Relaxed structures: amorphous SiO2/HfO2 with an oxide layer of 50% Be and 50% Sr

Each slab has the added oxide between SiO2 below and HfO2 above. Learned potentials melted, quenched and relaxed it. DFT then relaxed only its middle, for up to 12 steps.

A slab (Be4Hf24O104Si24Sr4), relaxed in r2SCAN:
160
Lattice="10.5 0 0 0 10.5 0 0 0 28" pbc="T T F"
O 1.267 0.123 5.045
O 0.49 7.967 5.15
O 6.557 0.323 5.239
O 2.345 2.781 5.217
O 9.202 10.196 5.286
O 3.813 0.568 5.357
O 9.549 5.747 5.538
O 5.148 8.707 5.646
Si 0.176 9.542 5.617
Si 2.338 1.19 5.675
O 1.743 5.409 5.702
O 7.135 4.186 5.863
O 4.388 4.452 5.93
Si 0.481 6.482 5.935
Si 5.132 10.328 5.902
O 7.004 6.656 5.959
Si 2.765 4.144 6.072
Si 8.097 5.47 6.239
Si 7.849 10.387 6.17
Si 6.256 7.944 6.577
Si 5.749 4.013 6.754
O 7.51 8.94 6.841
O 0.181 9.492 7.231
O 1.971 1.234 7.258
O 5.652 2.505 7.308
O 7.8 0.941 7.432
O 5.297 0.058 7.528
O 0.517 6.892 7.509
O 2.685 3.723 7.642
O 8.501 5.274 7.814
O 5.387 7.601 7.908
Si 6.307 1.23 8.079
O 5.978 4.854 8.144
Si 0.326 8.301 8.3
Si 2.272 2.344 8.388
Si 7.374 5.109 8.969
O 1.683 8.371 9.23
O 9.567 8.365 9.23
O 3.399 1.668 9.364
O 1.08 2.717 9.44
Si 5.593 7.19 9.461
O 6.533 1.481 9.659
O 7.082 6.553 9.684
O 7.672 3.874 9.951
Sr 8.09 9.803 9.969
O 4.541 6.188 10.123
O 5.52 8.664 10.194
O 2.726 4.465 10.519
O 5.233 3.615 10.744
O 1.773 10.482 10.703
Si 3 1.028 10.816
Si 6.671 2.83 10.772
Si 1.731 8.859 10.763
Si 1.585 3.385 10.856
Si 4.219 4.857 11.019
O 4.301 0.248 11.381
O 3.148 8.411 11.463
Si 4.594 9.147 11.474
O 2.363 2.214 11.733
O 0.337 3.934 11.666
O 0.46 8.477 11.67
O 8.207 8.411 11.91
O 7.223 2.313 12.139
O 9.689 6.222 12.28
Si 9.687 7.825 12.436
O 4.263 5.217 12.586
O 5.553 8.845 12.708
Si 0.273 5.125 12.802
O 1.71 5.876 12.813
Si 7.103 8.709 13.184
Si 3.039 5.478 13.71
O 7.652 10.094 13.777
O 9.78 8.305 13.983
O 7.239 7.45 14.143
O 10.466 4.453 14.2
O 3.458 6.901 14.43
Sr 7.731 1.931 14.61
O 2.855 4.16 14.596
Be 8.961 9.733 14.646
Sr 1.216 2.061 14.738
Be 8.6 7.588 15.03
O 9.696 0.482 15.172
O 2.715 10.317 15.166
Hf 2.198 8.378 15.277
Sr 5.636 6.312 15.61
O 8.786 6.346 15.9
O 8.523 8.85 16.012
O 1.183 6.844 16.086
Hf 10.422 5.185 16.214
O 9.4 3.448 16.285
O 1.033 9.41 16.716
O 3.327 8.252 16.867
O 1.536 1.82 17.131
O 6.84 1.965 17.119
Hf 9.727 9.974 17.068
O 4.073 1.652 17.177
O 6.361 7.945 17.229
Hf 2.741 0.043 17.34
O 4.071 5.099 17.271
O 1.502 4.751 17.388
O 6.935 5.05 17.4
Hf 3.004 3.331 17.7
Hf 2.572 6.539 17.774
Hf 8.165 7.087 17.774
Hf 8.204 3.3 17.859
O 9.301 1.129 18.037
O 9.463 5.606 18.367
O 9.562 8.427 18.501
O 4.271 10.164 18.621
Hf 5.606 1.488 18.681
Hf 5.509 5.087 18.873
Hf 5.461 8.579 18.891
Hf 0.456 1.782 18.956
O 4.267 6.855 19.027
O 4.471 3.307 19.052
O 1.51 10.491 19.141
O 9.679 3.352 19.299
O 1.406 7.082 19.289
O 6.698 10.284 19.315
O 1.872 3.169 19.382
O 6.857 3.293 19.404
O 6.928 6.799 19.407
Be 0.277 8.154 19.455
Be 10.082 4.801 19.584
O 0.394 1.557 20.99
O 5.64 1.563 20.995
O 0.386 5.061 20.994
O 5.638 5.057 20.98
O 0.387 8.551 20.996
O 5.64 8.552 20.989
O 2.918 1.555 21.189
O 8.167 1.559 21.184
O 2.912 5.056 21.182
O 8.165 5.059 21.193
O 2.915 8.555 21.183
O 8.166 8.56 21.196
Hf 1.802 3.306 21.473
Hf 7.051 3.309 21.474
Hf 1.797 6.806 21.477
Hf 7.053 6.808 21.474
Hf 1.803 10.305 21.475
Hf 7.054 10.309 21.479
Hf 4.386 1.556 22.578
Hf 9.637 1.559 22.573
Hf 4.388 5.056 22.565
Hf 9.636 5.058 22.581
Hf 4.386 8.553 22.571
Hf 9.638 8.557 22.583
O 0.431 3.309 22.946
O 5.68 3.313 22.946
O 5.679 6.803 22.942
O 0.431 10.308 22.946
O 5.679 10.306 22.947
O 3.24 3.307 22.999
O 8.489 3.307 23.003
O 0.43 6.808 22.955
O 3.239 6.806 22.998
O 8.488 6.809 23.008
O 3.24 10.304 23.002
O 8.491 10.315 23.007

A slab (Be4Hf24O104Si24Sr4), relaxed in r2SCAN:
160
Lattice="10.5 0 0 0 10.5 0 0 0 28" pbc="T T F"
O 7.506 3.908 5.002
O 5.923 6.235 5.192
O 10.264 2.8 5.279
Si 8.931 3.667 5.788
O 4.933 3.802 5.835
Si 6.281 4.722 5.763
O 3.517 6.931 5.821
O 5.306 8.948 5.834
O 1.143 0.468 5.909
O 2.437 2.69 5.916
O 4.754 1.205 6.127
O 9.44 5.187 6.098
Si 5.055 7.336 6.057
Si 0.943 2.064 6.195
O 1.452 8.335 6.316
Si 3.985 2.627 6.464
O 1.377 5.684 6.64
Si 2.263 7.018 6.824
Si 4.836 10.209 6.792
Si 1.723 9.815 6.894
O 8.547 2.899 7.171
O 3.308 9.922 7.219
O 6.855 5.044 7.252
Si 10.419 5.594 7.319
O 5.298 7.05 7.644
O 0.447 2.175 7.764
O 3.798 2.827 8.069
O 10.167 6.987 8.096
O 5.816 10.239 8.098
Si 6.586 6.3 8.237
Si 9.658 3 8.349
O 7.691 7.498 8.302
O 1.031 9.946 8.316
O 2.628 7.058 8.404
O 10.247 4.505 8.501
Si 9.066 7.57 9.142
O 6.191 2.89 9.368
Si 4.585 2.679 9.493
Si 5.631 0.052 9.652
O 8.867 2.488 9.672
O 9.56 9.022 9.684
O 6.49 5.709 9.754
Si 0.664 9.424 9.768
O 4.437 1.126 9.982
Si 2.405 6.852 10.006
O 5.08 9.119 10.04
O 7.037 0.588 10.279
O 1.38 8.08 10.327
Si 7.374 2.24 10.37
O 1.919 5.353 10.46
O 8.736 6.792 10.542
O 3.94 3.65 10.645
O 0.797 0.123 10.805
O 3.761 7.058 10.859
Si 7.261 6.324 11.05
O 1.536 2.713 11.187
Si 2.464 4.05 11.322
Si 4.763 8.237 11.321
O 6.253 7.557 11.561
O 7.179 2.75 11.842
Si 1.094 1.304 11.93
O 7.338 5.647 12.49
O 4.293 9.175 12.488
Sr 9.235 9.68 12.465
O 10.214 1.399 12.705
O 2.306 0.7 12.847
O 2.743 4.383 12.889
Be 3.719 10.494 12.926
Sr 5.511 4.05 12.997
Be 6.525 6.992 13.157
O 0.423 8.091 13.325
O 7.584 8.085 13.623
O 5.2 6.484 13.79
O 4.379 0.862 14.032
O 10.398 4.586 14.117
O 7.249 0.157 14.412
Si 1.176 8.66 14.61
Sr 9.287 2.348 14.651
Hf 1.665 4.506 14.702
Sr 9.296 6.62 14.656
O 2.815 8.863 14.771
Si 7.33 9.085 14.914
O 0.627 10.188 14.917
O 1.597 2.583 15.068
Hf 2.474 0.856 15.183
O 6.482 3.166 15.265
Hf 4.335 7.39 15.295
Hf 5.769 1.225 15.392
O 5.897 8.6 15.471
O 2.693 6.102 15.615
O 8.662 8.899 15.777
O 0.639 7.806 15.928
O 4.005 1.627 16.414
O 5.261 5.845 16.647
O 8.067 5.982 16.713
O 8.988 0.858 16.774
O 0.739 4.915 16.774
Hf 6.768 4.441 16.949
O 5.783 0.072 17.03
O 1.593 0.469 16.997
Hf 10.274 9.671 17.048
O 8.749 3.586 17.191
O 3.724 8.017 17.398
Hf 1.855 6.729 17.467
Si 10.122 4.298 17.783
Be 6.514 9.654 18.044
O 6.484 2.694 18.058
O 1.456 8.566 18.144
Be 2.829 9.216 18.106
O 9.358 8.417 18.246
Hf 4.858 1.475 18.419
O 6.497 8.134 18.406
Hf 8.538 1.674 18.454
Hf 4.96 6.707 18.48
Hf 8.244 6.943 18.5
Hf 1.632 1.621 18.619
O 0.087 2.941 18.556
O 3.273 2.653 18.704
O 3.153 5.82 18.78
O 10.214 0.381 18.948
O 6.611 5.422 18.896
O 9.901 5.5 18.853
O 3.305 10.479 18.93
O 6.94 0.271 19.045
O 1.462 1.417 20.629
O 4.963 1.421 20.629
O 8.463 1.415 20.63
O 1.461 6.664 20.613
O 4.958 6.668 20.613
O 8.465 6.664 20.616
O 1.462 4.135 20.814
O 4.964 4.139 20.816
O 8.466 4.135 20.812
O 1.461 9.389 20.82
O 4.963 9.393 20.824
O 8.461 9.389 20.82
Hf 3.212 0.003 21.111
Hf 6.713 0.005 21.114
Hf 10.212 0.003 21.112
Hf 3.212 5.25 21.095
Hf 6.715 5.251 21.093
Hf 10.214 5.251 21.095
Hf 1.463 2.666 22.211
Hf 4.964 2.669 22.211
Hf 8.465 2.669 22.211
Hf 1.461 7.91 22.202
Hf 4.961 7.911 22.202
Hf 8.462 7.912 22.204
O 3.213 1.369 22.587
O 6.713 1.371 22.588
O 10.216 1.369 22.588
O 3.211 3.812 22.627
O 6.716 3.814 22.626
O 10.212 3.813 22.63
O 3.21 6.614 22.57
O 6.71 6.616 22.566
O 10.215 6.615 22.572
O 3.21 9.055 22.632
O 6.713 9.057 22.635
O 10.21 9.057 22.633

A slab (Be4Hf24O104Si24Sr4), relaxed in r2SCAN:
160
Lattice="10.5 0 0 0 10.5 0 0 0 28" pbc="T T F"
O 0.204 5.249 5.106
O 2.096 7.242 5.239
O 9.776 2.42 5.361
O 7.37 8.236 5.444
O 7.091 1.838 5.506
O 10 7.893 5.461
O 4.869 7.239 5.575
O 8.949 10.359 5.57
Si 0.604 6.722 5.726
Si 10.411 3.842 5.943
Si 8.625 1.405 5.992
Si 8.78 8.806 6.043
O 4.255 3.054 6.111
Si 3.409 7.758 6.084
O 3.461 9.398 6.108
Si 6.324 7.329 6.297
Si 5.748 2.313 6.394
O 1.421 3.504 6.526
O 7.015 5.874 6.486
O 5.224 0.851 6.915
O 9.135 4.276 6.855
Si 2.862 2.906 7.032
Si 3.783 0.12 7.139
O 2.651 1.291 7.102
O 6.499 3.457 7.266
Si 7.624 4.631 7.31
O 0.657 6.54 7.344
O 8.755 1.414 7.636
O 3.221 7.095 7.562
O 8.639 8.682 7.691
O 6.136 8.044 7.76
Si 1.826 6.92 8.385
O 3.176 3.6 8.491
O 3.758 9.966 8.6
Si 7.291 8.768 8.65
O 7.843 4.937 8.873
O 7.026 10.352 8.898
Si 7.999 1.121 9.105
O 1.79 8.286 9.278
O 1.734 5.631 9.369
O 7.117 2.405 9.516
Si 2.82 4.501 9.796
Si 3.141 9.078 9.76
O 7.662 7.958 9.992
Si 7.596 3.863 10.087
O 4.247 8.012 10.293
O 8.819 0.67 10.448
O 3.902 5.455 10.595
O 2.233 3.55 10.925
O 6.338 4.593 10.863
O 8.815 3.665 11.042
O 2.704 10.045 10.981
O 10.209 7.199 11.062
Si 8.699 7.642 11.222
Si 4.088 6.838 11.414
Sr 0.101 4.812 11.713
O 4.142 1.81 11.787
Si 8.85 0.175 12.011
Be 3.258 3.07 11.988
Si 6.662 5.528 12.117
O 7.992 6.425 12.078
O 8.702 9.014 12.124
Si 3.406 0.435 12.178
O 5.48 6.68 12.333
O 10.332 0.442 12.512
O 3.176 7.412 12.609
Sr 0.991 8.71 12.689
O 4.545 10.019 12.903
O 7.734 0.542 13.149
Be 0.878 1.353 13.095
O 2.251 0.671 13.239
O 0.797 2.861 13.286
O 3.324 3.766 13.348
O 6.666 4.487 13.362
Sr 5.742 1.843 13.908
Hf 4.787 8.394 13.948
Si 1.907 3.677 14.12
O 9.17 4.772 14.229
O 1.223 5.221 14.227
Be 7.736 9.843 14.243
Si 7.614 4.571 14.692
O 6.377 9.255 14.692
O 10.207 7.23 14.8
Si 10.3 5.648 15.014
O 0.923 9.539 15.01
Be 10.134 8.742 15.278
O 7.342 3.161 15.427
O 3.549 8.454 15.404
O 8.729 9.476 15.413
O 7.194 5.884 15.496
O 2.13 3.159 15.595
Sr 2.353 6.264 16.448
Hf 2.246 9.766 16.459
O 10.497 5.159 16.55
O 3.7 0.984 16.678
O 6.557 0.856 17.044
Hf 7.444 9.419 17.035
O 6.004 7.928 17.12
O 1.087 0.825 17.202
O 1.144 8.212 17.221
O 5.731 4.4 17.346
Hf 2.38 2.413 17.397
Hf 7.289 2.867 17.506
Hf 7.086 6.158 17.479
O 8.544 7.556 17.663
O 9.178 2.404 17.89
O 2.518 4.377 17.872
O 8.312 4.695 18.17
O 8.969 9.928 18.248
O 3.631 9.593 18.305
O 3.654 6.486 18.418
Hf 4.944 0.801 18.458
Hf 10.28 4.409 18.482
Hf 10.275 8.082 18.64
Hf 10.252 0.885 18.697
O 3.834 2.489 18.813
Hf 4.343 4.575 18.769
Hf 4.778 8.047 18.754
O 0.897 2.705 19.088
O 0.481 6.189 19.114
O 6.178 9.678 19.113
O 6.322 2.442 19.167
O 6.054 6.221 19.227
O 0.821 9.705 19.281
O 4.914 0.924 20.805
O 10.165 0.926 20.804
O 4.914 4.425 20.806
O 10.165 4.424 20.801
O 4.914 7.924 20.803
O 10.163 7.93 20.803
O 2.193 0.929 20.998
O 7.443 0.922 21.003
O 2.193 4.428 21
O 7.441 4.421 21
O 2.192 7.93 20.995
O 7.442 7.926 21.002
Hf 1.079 2.678 21.286
Hf 6.327 2.672 21.29
Hf 1.078 6.179 21.283
Hf 6.328 6.173 21.288
Hf 1.075 9.679 21.284
Hf 6.327 9.674 21.289
Hf 3.662 0.926 22.39
Hf 8.915 0.923 22.392
Hf 3.664 4.426 22.391
Hf 8.915 4.423 22.387
Hf 3.662 7.927 22.387
Hf 8.914 7.926 22.389
O 2.517 2.678 22.815
O 4.959 2.674 22.763
O 7.768 2.675 22.817
O 10.21 2.677 22.76
O 2.518 6.179 22.81
O 4.96 6.178 22.763
O 7.77 6.173 22.812
O 10.211 6.178 22.757
O 2.511 9.678 22.814
O 4.953 9.674 22.757
O 7.763 9.675 22.822
O 10.206 9.679 22.759

A slab (Be4Hf24O104Si24Sr4), relaxed in r2SCAN:
160
Lattice="10.5 0 0 0 10.5 0 0 0 28" pbc="T T F"
O 7.592 0.254 5.085
O 5.003 0.852 5.075
O 8.409 8.034 5.09
O 10.147 10.115 5.311
O 2.281 0.068 5.361
O 4.732 4.597 5.525
O 7.334 5.437 5.462
O 6.743 2.852 5.63
Si 8.635 9.6 5.612
Si 6.46 1.243 5.745
O 3.147 2.494 5.828
O 2.041 4.934 5.798
Si 3.574 0.929 5.873
O 9.927 5.965 5.895
Si 8.407 6.592 5.92
Si 6.264 4.363 6.08
Si 3.355 4.049 6.213
Si 0.918 10.482 6.259
Si 0.693 5.272 6.666
O 0.814 1.424 6.982
O 8.428 9.501 7.221
O 3.861 0.274 7.349
O 6.341 0.931 7.338
O 0.218 3.897 7.331
O 7.872 6.981 7.412
O 5.873 8.886 7.528
O 0.94 9.397 7.463
O 6.105 4.55 7.712
O 3.555 4.084 7.839
O 1.153 6.205 7.894
Si 7.405 8.448 7.917
Si 5.293 10.36 7.99
Si 0.314 2.493 8.072
O 9.287 2.164 8.465
Si 4.897 4.13 8.752
Si 0.509 9.503 9.043
O 1.321 2.524 9.342
O 9.576 10.239 9.301
Si 0.908 6.44 9.492
O 7.573 8.527 9.479
O 5.228 0.013 9.604
O 5.412 2.877 9.563
O 4.781 5.448 9.667
O 0.523 8.027 9.652
Si 9.011 1.176 9.803
O 4.337 8.031 9.938
O 1.548 10.459 9.854
Sr 7.877 4.627 10.14
O 10.25 5.605 10.215
O 2.34 6.307 10.319
O 7.561 1.464 10.403
Si 1.27 1.41 10.535
Be 5.902 1.699 10.477
Si 3.936 6.54 10.501
Si 4.859 9.331 10.74
O 10.168 1.502 11.005
Si 7.574 8.342 11.088
O 7.164 6.761 11.229
O 6.228 9.16 11.573
O 2.33 1.628 11.711
O 3.665 9.852 11.664
O 8.9 8.727 11.831
O 5.051 1.567 11.881
O 4.556 6.473 11.99
O 6.532 4.622 12.223
Si 3.666 0.856 12.329
Si 6.117 6.15 12.408
Sr 10.486 6.658 12.578
Sr 9.245 0.137 13.363
O 1.928 5.824 13.739
O 6.398 7.121 13.679
Sr 6.122 2.924 13.792
O 3.445 0.571 13.892
O 8.418 2.407 14.187
O 0.645 9.297 14.187
O 8.598 5.941 14.294
O 8.593 8.502 14.703
Si 7.633 7.158 14.759
Be 10.117 8.386 14.983
Hf 2.406 9.667 14.96
O 5.373 4.492 15.218
Si 1.843 6.475 15.152
O 0.242 6.995 15.222
O 10.475 1.345 15.261
Si 9.554 2.697 15.253
O 10.287 4.165 15.277
O 2.82 7.79 15.313
Be 9.668 5.691 15.377
O 6.963 7.016 16.242
O 1.875 5.648 16.615
O 1.769 10.219 16.69
O 6.593 2.451 16.934
O 9.234 2.673 16.938
O 4.23 9.657 16.92
Hf 5.273 4.187 17.036
O 9.372 5.859 16.971
O 6.756 9.77 17.019
O 4.073 2.466 17.073
O 1.295 2.672 17.202
Hf 0.226 0.913 17.332
O 4.516 6.197 17.259
Hf 5.492 7.989 17.305
O 9.811 9.475 17.307
Hf 0.267 4.385 17.432
Hf 5.467 0.859 17.492
Be 0.061 8.305 18.093
O 6.911 4.556 18.327
O 1.554 7.96 18.349
Hf 7.921 2.674 18.531
Hf 2.887 6.165 18.477
Hf 8.118 6.158 18.501
Hf 8.099 9.643 18.535
Hf 2.779 9.657 18.492
Hf 2.747 2.655 18.594
O 6.893 7.838 18.74
O 1.597 0.818 18.889
O 6.861 0.903 18.944
O 9.343 0.967 18.92
O 1.627 4.548 18.886
O 4.139 0.824 19.026
O 4.091 4.339 18.96
O 9.377 4.33 19.026
O 9.43 7.82 19.036
O 4.1 7.992 18.98
O 2.979 2.637 20.656
O 8.227 2.64 20.667
O 2.976 6.141 20.66
O 8.223 6.143 20.673
O 2.974 9.632 20.656
O 8.222 9.636 20.669
O 0.254 2.638 20.861
O 5.507 2.636 20.857
O 0.252 6.138 20.861
O 5.506 6.136 20.854
O 0.25 9.634 20.865
O 5.503 9.634 20.862
Hf 4.394 0.885 21.139
Hf 4.392 4.386 21.139
Hf 4.389 7.884 21.142
Hf 9.642 0.886 21.151
Hf 9.64 4.387 21.154
Hf 9.636 7.886 21.155
Hf 1.732 2.634 22.244
Hf 1.727 6.135 22.247
Hf 1.73 9.632 22.246
Hf 6.977 2.635 22.251
Hf 6.971 6.135 22.254
Hf 6.976 9.634 22.254
O 3.025 0.882 22.61
O 8.272 0.888 22.622
O 3.025 4.381 22.613
O 8.272 4.383 22.628
O 3.025 7.888 22.62
O 8.272 7.89 22.633
O 0.585 0.886 22.673
O 5.83 0.887 22.673
O 0.584 4.388 22.675
O 5.829 4.388 22.67
O 0.583 7.883 22.677
O 5.828 7.882 22.673

A slab (Be4Hf24O104Si24Sr4), relaxed in r2SCAN:
160
Lattice="10.5 0 0 0 10.5 0 0 0 29" pbc="T T F"
O 1.678 7.81 5.441
O 2.26 10.498 5.674
O 1.025 2.388 5.883
O 1.518 5.007 5.939
O 9.948 6.637 5.906
O 4.038 8.484 6.093
O 7.526 5.428 6.212
Si 1.042 6.544 6.223
Si 2.509 8.99 6.199
Si 2.102 1.363 6.549
O 3.497 2.172 6.539
O 5.747 3.474 6.614
O 9.637 4.157 6.632
O 5.216 6.1 6.574
O 5.687 0.768 6.699
Si 0.705 3.779 6.658
Si 9.001 5.64 6.761
Si 6.244 4.941 7.06
Si 4.938 7.596 7.102
Si 4.978 2.168 7.153
O 6.199 8.6 7.374
O 1.365 6.654 7.822
O 2.074 9.091 7.752
Si 6.011 10.142 7.84
O 1.629 1.094 8.097
O 0.963 3.523 8.261
O 8.922 6.267 8.252
O 7.383 0.137 8.508
O 4.189 7.248 8.47
O 9.574 1.588 8.557
O 6.573 4.87 8.667
Si 1.471 7.997 8.747
O 4.911 2.234 8.796
Si 0.591 2.062 8.901
O 4.709 10.22 8.866
O 10.448 8.305 9.174
Si 8.236 1.189 9.376
Si 9.512 7.05 9.5
O 7.45 2.584 9.674
Si 4.709 0.949 9.895
Si 7.168 4.14 9.987
O 3.51 5.383 9.985
Si 3.671 6.947 9.994
O 2.304 7.815 10.082
O 10.488 6.034 10.31
O 8.205 7.503 10.361
O 0.693 2.161 10.5
Be 4.275 4.391 10.715
O 8.464 0.391 10.791
O 8.438 4.652 10.849
O 3.436 0.997 10.871
O 5.91 0.528 10.955
O 5.908 4.492 11.004
O 4.389 7.44 11.399
O 3.741 3.4 11.619
Si 9.788 5.312 11.558
Si 7.207 10.493 11.747
Si 7.968 7.4 11.961
Si 0.472 2.566 12.058
Si 3.408 2 12.181
O 0.223 4.184 12.205
O 7.442 8.938 12.31
O 6.841 6.427 12.546
O 9.308 6.589 12.513
Si 6.084 4.987 12.618
O 9.749 1.871 12.76
O 1.863 2.044 12.792
Si 3.944 6.969 12.923
O 4.647 5.489 13.123
O 7.278 0.8 13.175
O 6.761 3.734 13.323
O 2.379 6.78 13.301
Be 8.87 0.899 13.42
O 4.364 1.557 13.42
O 4.347 8.046 14.106
Hf 6.085 2.187 14.509
O 9.294 0.14 14.659
O 1.466 9.314 14.901
Sr 2.359 1.054 15.058
Sr 6.225 9.164 15.124
Hf 2.414 7.574 15.159
O 5.245 3.7 15.367
O 8.344 8.083 15.525
Be 9.308 1.454 15.556
Hf 10.02 9.033 15.66
O 7.844 2.012 15.809
O 3.717 5.892 15.893
O 5.129 0.917 15.951
O 0.543 7.159 16.033
O 0.199 1.812 16.053
Si 4.384 4.528 16.399
Sr 7.69 6.435 17.127
O 3.478 3.424 17.204
O 2.827 7.994 17.195
Be 7.74 2.278 17.364
O 5.784 8.106 17.395
O 9.861 9.997 17.422
O 5.496 5.139 17.548
O 2.448 0.928 17.59
O 9.714 5.287 17.744
Hf 4.458 1.529 17.785
Hf 0.44 1.346 17.963
O 6.357 2.528 18.031
Hf 0.793 6.494 17.951
Hf 4.258 6.866 18.035
O 2.537 5.613 18.149
O 9.033 2.404 18.249
O 0.946 2.943 19.047
O 7.923 7.959 19.032
O 4.817 0.064 19.067
O 0.427 7.992 19.089
Sr 2.511 9.432 19.074
Hf 2.619 4.017 19.338
Hf 9.614 4.063 19.297
Hf 6.156 9.031 19.296
Hf 5.869 3.99 19.362
Hf 9.386 9.292 19.355
O 4.207 2.721 19.549
O 4.485 7.949 19.65
O 0.48 0.209 19.74
O 7.709 4.839 19.665
O 4.348 5.303 19.819
O 7.711 10.439 19.802
O 0.739 5.289 19.855
O 2.511 9.357 21.445
O 6.008 9.359 21.445
O 9.511 9.362 21.444
O 2.509 4.107 21.456
O 6.011 4.107 21.457
O 9.511 4.108 21.459
O 2.51 1.383 21.64
O 6.01 1.383 21.643
O 9.51 1.388 21.641
O 6.011 6.631 21.649
O 9.511 6.634 21.639
O 2.511 6.631 21.651
Hf 0.759 0.269 21.927
Hf 4.259 0.267 21.925
Hf 7.76 0.27 21.926
Hf 0.759 5.516 21.94
Hf 4.26 5.517 21.941
Hf 7.761 5.516 21.941
Hf 2.51 2.849 23.035
Hf 6.01 2.849 23.037
Hf 9.511 2.85 23.039
Hf 2.511 8.105 23.032
Hf 6.011 8.106 23.032
Hf 9.511 8.104 23.026
O 0.761 4.143 23.412
O 4.259 4.142 23.41
O 7.759 4.142 23.413
O 0.759 9.395 23.398
O 4.258 9.396 23.399
O 7.757 9.395 23.395
O 0.76 1.7 23.458
O 4.258 1.7 23.456
O 7.76 1.7 23.46
O 0.756 6.955 23.461
O 4.261 6.955 23.464
O 7.764 6.956 23.461

A slab (Be4Hf24O104Si24Sr4), relaxed in r2SCAN:
160
Lattice="10.5 0 0 0 10.5 0 0 0 28" pbc="T T F"
O 0.426 2.668 5.013
O 3.056 2.138 5.135
O 5.72 2.302 5.078
O 8.345 2.953 5.166
O 6.562 4.777 5.644
Si 6.883 3.196 5.773
Si 4.426 1.811 5.926
Si 9.728 3.36 5.874
Si 1.737 2.535 5.969
O 10.031 4.957 5.999
O 4.343 6.039 5.968
O 3.531 8.483 6.046
O 1.696 6.511 6.147
O 4.562 0.267 6.303
Si 3.181 6.99 6.548
O 1.871 3.975 6.737
Si 5.746 5.693 6.693
Si 0.891 5.282 6.839
O 1.403 1.349 7.045
O 6.633 6.939 7.181
Si 4.098 9.515 7.169
O 4.299 2.592 7.349
O 6.863 2.815 7.368
O 9.836 2.84 7.428
O 9.449 0.381 7.903
Si 0.095 1.511 8.001
O 5.412 4.876 8.054
O 5.341 8.984 8.058
Si 5.512 3.273 8.168
O 3.284 7.019 8.183
O 7.892 8.933 8.23
O 2.936 9.624 8.321
O 0.522 5.616 8.377
Si 6.588 8.017 8.385
Si 8.586 10.116 9.082
Si 2.785 8.254 9.169
O 1.223 8.181 9.461
O 0.454 1.627 9.568
O 5.52 2.789 9.678
O 6.667 7.199 9.755
O 7.593 0.504 10.023
Si 0.436 5.495 9.968
O 9.519 9.348 10.158
O 9.934 6.671 10.444
O 10.477 4.027 10.495
Si 0.028 8.193 10.528
O 3.599 8.348 10.558
Si 0.779 2.629 10.77
O 2.407 2.816 10.772
O 1.857 5.737 10.758
O 6.084 4.965 11.04
Si 5.983 3.368 11.105
Si 6.645 6.476 11.201
O 7.316 2.615 11.603
Si 7.405 0.932 11.655
O 5.62 7.476 11.992
Si 4.107 8.008 12.039
O 0.595 8.47 12.019
O 4.76 3.013 12.109
O 7.9 6.502 12.146
Si 3.18 2.971 12.185
O 5.95 0.453 12.3
O 0.397 2.125 12.255
Si 2.124 5.728 12.361
O 8.51 0.302 12.57
O 3.28 6.771 12.685
O 2.61 4.3 12.892
O 2.822 1.684 13.161
O 0.771 6.144 13.178
O 4.082 9.079 13.227
Sr 7.425 8.824 13.331
Si 0.357 7.766 13.458
Si 1.15 1.71 13.658
Sr 9.009 5.252 13.732
Hf 4.816 0.756 13.99
O 9.425 7.725 14.101
O 0.782 0.264 14.204
O 1.476 8.299 14.494
O 1.033 2.875 14.726
Be 1.831 9.81 14.716
O 5.492 2.266 14.811
O 6.005 7.136 15.14
Hf 4.318 8.17 15.192
O 5.803 9.882 15.156
O 3.191 10.166 15.367
O 2.978 6.803 15.83
O 8.242 5.965 16.043
Be 7.334 7.205 15.956
Be 1.55 7.57 15.978
Be 1.672 2.765 16.159
Sr 6.021 4.276 16.191
O 3.232 3.323 16.715
Sr 9.709 10.484 16.696
O 0.718 6.452 16.806
O 7.63 8.529 16.795
O 1.337 1.337 16.907
O 8.305 3.566 16.947
O 1.273 8.931 16.918
O 0.795 3.885 17.096
O 4.439 8.636 17.21
Hf 6.121 10.109 17.201
Hf 2.537 5.264 17.287
O 7.506 0.93 17.418
Hf 9.604 5.104 17.359
Hf 2.744 10.441 17.542
O 4.598 0.887 17.603
O 4.482 5.526 17.646
Hf 8.032 2.502 18.586
Hf 4.106 2.697 18.559
Hf 0.827 7.864 18.638
O 9.749 1.398 18.688
Hf 0.859 2.493 18.698
O 9.524 6.593 18.704
Hf 4.569 7.248 18.735
Hf 7.926 7.852 18.731
O 6.065 3.244 18.77
O 6.438 6.57 18.84
O 2.517 6.668 18.788
O 2.593 1.401 19.046
O 9.659 9.116 19.03
O 2.561 4.007 19.125
O 9.625 3.951 19.125
O 2.453 9.24 19.136
O 6.246 9.23 19.072
O 0.867 2.786 20.763
O 4.369 2.786 20.76
O 7.877 2.784 20.764
O 0.867 8.037 20.753
O 4.368 8.038 20.753
O 7.872 8.033 20.755
O 0.867 0.064 20.947
O 4.371 0.064 20.949
O 7.87 0.061 20.945
O 0.865 5.311 20.955
O 4.366 5.31 20.956
O 7.869 5.31 20.956
Hf 2.615 4.196 21.246
Hf 6.117 4.198 21.247
Hf 2.617 9.45 21.233
Hf 6.119 9.447 21.237
Hf 9.618 9.443 21.233
Hf 9.617 4.193 21.25
Hf 0.867 1.529 22.343
Hf 4.37 1.532 22.342
Hf 7.87 1.526 22.342
Hf 0.866 6.785 22.339
Hf 4.365 6.786 22.34
Hf 7.868 6.783 22.342
O 2.619 2.823 22.717
O 6.117 2.824 22.717
O 9.618 2.82 22.725
O 2.614 8.077 22.706
O 6.114 8.078 22.712
O 9.617 8.075 22.711
O 2.617 0.382 22.762
O 6.122 0.382 22.765
O 9.616 0.377 22.763
O 2.615 5.636 22.77
O 6.117 5.638 22.769
O 9.615 5.634 22.773
